Relaxed structures: P-43m Cu3VSe4(110) on R-3 CaPtF6(01-12)

2 cells of Cu3VSe4(110) on 3 of CaPtF6(01-12), with [001] along [01-1-1]; the film is strained by +4.2% and −3.1% in the plane and +0.3% along its normal. The learned potential PET-MAD placed the film on the substrate, for up to three pairs of terminations. DFT then relaxed up to 6 Å on each side of the interface, with the rest of the substrate held and the rest of the film rigid, and the same atoms of each slab alone.

The interface (15 Ca, 36 Cu, 90 F, 15 Pt, 48 Se and 12 V atoms), relaxed in r2SCAN+rVV10:
216
Lattice="0 5.7775 0 -15.2027 0 0 0 0 57.6" pbc="T T F"
F -11.739 0.218 7.104
F -6.671 0.218 7.104
F -1.604 0.218 7.104
F -13.318 3.914 8.121
F -8.251 3.914 8.121
F -3.183 3.914 8.121
F -14.137 0.809 8.173
F -9.07 0.809 8.173
F -4.002 0.809 8.173
Pt -12.578 5.602 8.768
Pt -7.51 5.602 8.768
Pt -2.443 5.602 8.768
Ca -15.062 2.684 8.896
Ca -9.995 2.684 8.896
Ca -4.927 2.684 8.896
F -11.855 1.51 9.411
F -6.787 1.51 9.411
F -1.72 1.51 9.411
F -11.02 4.605 9.35
F -5.953 4.605 9.35
F -0.885 4.605 9.35
F -13.42 5.184 10.507
F -8.353 5.184 10.507
F -3.285 5.184 10.507
F -14.318 2.327 10.93
F -9.25 2.327 10.93
F -4.182 2.327 10.93
F -10.844 0.303 12.003
F -5.777 0.303 12.003
F -0.709 0.303 12.003
F -11.681 2.965 11.963
F -6.614 2.965 11.963
F -1.546 2.965 11.963
Pt -10.135 1.999 12.629
Pt -5.067 1.999 12.629
Pt 0 1.999 12.629
Ca -12.669 4.888 12.629
Ca -7.601 4.888 12.629
Ca -2.534 4.888 12.629
F -14.494 3.704 13.248
F -9.427 3.704 13.248
F -4.359 3.704 13.248
F -13.639 1.044 13.288
F -8.571 1.044 13.288
F -3.504 1.044 13.288
F -10.991 1.666 14.346
F -5.923 1.666 14.346
F -0.856 1.666 14.346
F -11.813 4.555 14.696
F -6.746 4.555 14.696
F -1.678 4.555 14.696
F -13.377 2.516 15.795
F -8.31 2.516 15.795
F -3.242 2.516 15.795
F -14.233 5.176 15.754
F -9.165 5.176 15.754
F -4.098 5.176 15.754
Ca -10.135 1.333 16.413
Ca -5.067 1.333 16.413
Ca 0 1.333 16.413
Pt -12.669 4.221 16.413
Pt -7.601 4.221 16.413
Pt -2.534 4.221 16.413
F -11.961 0.149 17.032
F -6.893 0.149 17.032
F -1.825 0.149 17.032
F -11.105 3.267 17.073
F -6.037 3.267 17.073
F -0.97 3.267 17.073
F -13.525 3.888 18.13
F -8.457 3.888 18.13
F -3.389 3.888 18.13
F -14.347 1 18.48
F -9.279 1 18.48
F -4.212 1 18.48
F -11.699 1.621 19.538
F -6.631 1.621 19.538
F -1.564 1.621 19.538
F -10.843 4.739 19.579
F -5.776 4.739 19.579
F -0.708 4.739 19.579
Pt -15.192 0.66 20.182
Pt -10.132 0.66 20.177
Pt -5.069 0.669 20.188
Ca -12.65 3.549 20.237
Ca -7.586 3.557 20.177
Ca -2.516 3.551 20.222
F -9.395 2.367 20.729
F -14.508 2.366 20.781
F -4.367 2.367 20.798
F -13.577 5.548 20.751
F -8.569 5.48 20.806
F -3.529 5.49 20.889
F -10.946 0.281 21.9
F -0.734 0.256 21.936
F -5.866 0.384 21.926
F -11.479 3.023 22.16
F -6.678 3.62 22.265
F -2.326 3.41 22.466
F -13.91 3.976 22.768
F -8.336 1.377 23.016
F -13.168 1.327 23.297
F -9.115 4.08 23.599
Pt -12.533 3.083 23.802
Ca -10.061 0.329 23.942
F -3.077 1.154 23.938
Pt -7.552 2.929 23.897
Ca -4.929 5.634 23.922
Ca -14.76 5.677 23.954
F -0.469 1.934 24.078
F -5.988 1.832 24.258
Pt -2.16 2.832 24.342
F -11.888 4.854 24.296
F -3.842 3.781 24.624
F -11.106 2.167 24.757
F -6.746 4.485 24.767
F -1.255 4.501 24.759
F -13.695 3.329 25.334
F -8.421 2.079 25.51
F -1.829 2.279 26.199
Se -13.405 0.503 26.784
Se -5.241 0.45 26.944
Cu -7.112 1.802 26.942
Cu -0.014 1.968 26.943
Se -11.294 3.205 28.54
V -13.18 1.888 28.657
Se -7.32 3.245 28.744
Cu -13.134 4.766 28.659
V -5.383 1.853 28.791
Se -3.549 3.217 28.766
Se -15.05 3.325 28.829
Cu -5.4 4.722 28.811
Se -13.044 0.482 30.552
Cu -11.174 1.979 30.597
Se -5.442 0.45 30.693
Cu -14.947 1.878 30.72
Cu -7.345 1.873 30.704
Cu -3.549 1.891 30.724
Se -9.284 0.495 30.753
Se -1.652 0.464 30.769
V -9.268 1.87 32.648
V -1.667 1.87 32.648
Se -14.981 3.276 32.647
Se -11.151 3.272 32.648
Se -7.38 3.276 32.647
Se -3.55 3.272 32.648
Cu -9.263 4.763 32.647
Cu -1.662 4.763 32.647
Se -9.272 0.475 34.541
Se -1.67 0.475 34.541
Cu -14.975 1.91 34.614
Cu -11.171 1.908 34.615
Cu -7.374 1.91 34.614
Cu -3.57 1.908 34.615
Se -13.074 0.478 34.688
Se -5.473 0.478 34.688
V -13.069 1.87 36.583
V -5.468 1.87 36.583
Se -14.952 3.272 36.583
Se -11.18 3.276 36.582
Se -7.351 3.272 36.583
Se -3.579 3.276 36.582
Cu -13.064 4.763 36.582
Cu -5.463 4.763 36.582
Se -13.072 0.475 38.476
Se -5.471 0.475 38.476
Cu -11.174 1.91 38.549
Cu -3.573 1.91 38.549
Se -9.274 0.478 38.623
Se -1.672 0.478 38.623
Cu -14.972 1.908 38.55
Cu -7.371 1.908 38.55
V -9.268 1.87 40.518
V -1.667 1.87 40.518
Se -14.981 3.276 40.517
Se -11.151 3.272 40.518
Se -7.38 3.276 40.517
Se -3.55 3.272 40.518
Cu -9.263 4.763 40.517
Cu -1.662 4.763 40.517
Se -9.272 0.475 42.411
Se -1.67 0.475 42.411
Cu -14.975 1.91 42.484
Cu -11.171 1.908 42.485
Cu -7.374 1.91 42.484
Cu -3.57 1.908 42.485
Se -13.074 0.478 42.558
Se -5.473 0.478 42.558
V -13.069 1.87 44.453
V -5.468 1.87 44.453
Se -14.952 3.272 44.453
Se -11.18 3.276 44.452
Se -7.351 3.272 44.453
Se -3.579 3.276 44.452
Cu -13.064 4.763 44.452
Cu -5.463 4.763 44.452
Se -13.067 0.478 46.34
Se -5.466 0.478 46.34
Cu -11.154 1.891 46.405
Cu -3.552 1.891 46.405
Cu -14.953 1.95 46.444
Cu -7.351 1.95 46.444
Se -9.234 0.484 46.518
Se -1.633 0.484 46.518
Se -11.213 3.31 48.329
Se -3.612 3.31 48.329
V -9.25 1.889 48.402
V -1.648 1.889 48.402
Cu -9.275 4.773 48.428
Cu -1.674 4.773 48.428
Se -15.01 3.237 48.455
Se -7.409 3.237 48.455
Cu -11.278 1.602 49.865
Cu -3.677 1.602 49.865
Se -9.324 0.498 50.309
Se -1.723 0.498 50.309

The strained slab of P-43m Cu3VSe4(110) alone (36 Cu, 48 Se and 12 V atoms), relaxed in r2SCAN+rVV10:
96
Lattice="0 5.7775 0 -15.2027 0 0 0 0 38.4" pbc="T T F"
Se -12.923 0.342 7.461
Se -5.322 0.342 7.46
Cu -14.814 1.565 7.812
Cu -7.211 1.569 7.807
Se -11.008 3.09 9.289
Se -3.408 3.091 9.289
Cu -12.868 4.626 9.349
Cu -5.269 4.626 9.348
V -12.852 1.731 9.366
V -5.252 1.731 9.365
Se -7.205 3.162 9.45
Se -14.805 3.162 9.452
Se -12.819 0.332 11.26
Se -5.22 0.333 11.259
Cu -10.944 1.812 11.3
Cu -3.343 1.811 11.3
Se -9.056 0.342 11.408
Se -1.455 0.343 11.408
Cu -14.728 1.737 11.363
Cu -7.128 1.737 11.362
V -9.055 1.731 13.297
V -1.454 1.731 13.297
Se -14.768 3.138 13.296
Se -10.938 3.133 13.297
Se -7.167 3.138 13.296
Se -3.337 3.133 13.297
Cu -9.05 4.624 13.296
Cu -1.449 4.624 13.296
Se -9.059 0.337 15.19
Se -1.457 0.337 15.19
Se -12.861 0.34 15.337
Se -5.26 0.34 15.337
Cu -14.762 1.771 15.263
Cu -10.958 1.769 15.264
Cu -7.161 1.771 15.263
Cu -3.357 1.769 15.264
V -12.856 1.731 17.232
V -5.255 1.731 17.232
Se -14.739 3.133 17.232
Se -10.967 3.138 17.231
Se -7.138 3.133 17.232
Se -3.366 3.138 17.231
Cu -12.851 4.624 17.231
Cu -5.25 4.624 17.231
Se -12.859 0.337 19.125
Se -5.258 0.337 19.125
Cu -14.759 1.769 19.199
Cu -10.961 1.771 19.198
Cu -7.158 1.769 19.199
Cu -3.36 1.771 19.198
Se -9.06 0.34 19.272
Se -1.459 0.34 19.272
V -9.055 1.731 21.167
V -1.454 1.731 21.167
Se -14.768 3.138 21.166
Se -10.938 3.133 21.167
Se -7.167 3.138 21.166
Se -3.337 3.133 21.167
Cu -9.05 4.624 21.166
Cu -1.449 4.624 21.166
Se -9.059 0.337 23.06
Se -1.457 0.337 23.06
Cu -14.762 1.771 23.133
Cu -10.958 1.769 23.134
Cu -7.161 1.771 23.133
Cu -3.357 1.769 23.134
Se -12.861 0.34 23.207
Se -5.26 0.34 23.207
V -12.856 1.731 25.102
V -5.255 1.731 25.102
Se -14.739 3.133 25.102
Se -10.967 3.138 25.101
Se -7.138 3.133 25.102
Se -3.366 3.138 25.101
Cu -12.851 4.624 25.101
Cu -5.25 4.624 25.101
Se -12.854 0.339 26.989
Se -5.253 0.339 26.989
Cu -14.74 1.812 27.093
Cu -10.941 1.752 27.054
Cu -7.138 1.812 27.093
Cu -3.339 1.752 27.054
Se -9.021 0.345 27.168
Se -1.42 0.345 27.168
Se -11 3.171 28.978
Se -3.399 3.171 28.978
V -9.037 1.75 29.051
V -1.435 1.75 29.051
Se -14.797 3.098 29.104
Se -7.196 3.098 29.104
Cu -9.062 4.635 29.077
Cu -1.461 4.635 29.077
Cu -11.065 1.464 30.514
Cu -3.464 1.464 30.514
Se -9.111 0.36 30.958
Se -1.51 0.36 30.958
